Relaxed structures from a DFT study of gaseous AuCl(PH3); name: chloro(phosphine)gold

They can include metastable forms and fragments. An ion may have rearranged or come apart. Learned potentials proposed many of the starting structures.

The neutral form of AuCl(PH3) (1 Au, 1 Cl, 3 H and 1 P atoms, singlet), relaxed in ωB97X-D3(BJ):
6
pbc="F F F"
Au 0.611 -0.916 -0.918
Cl 1.571 -2.367 -2.366
P -0.334 0.505 0.504
H -1.736 0.535 0.57
H -0.037 0.368 1.869
H -0.075 1.875 0.341

The anion of AuCl(PH3) (1 Au, 1 Cl, 3 H and 1 P atoms, charge -1, doublet), relaxed in ωB97X-D3(BJ):
6
pbc="F F F"
Au 0.401 -0.846 -1.209
Cl 1.072 -2.183 -3.069
P -0.024 0.35 0.756
H -1.393 0.097 0.982
H 0.104 0.909 2.252
H -0.161 1.673 0.288
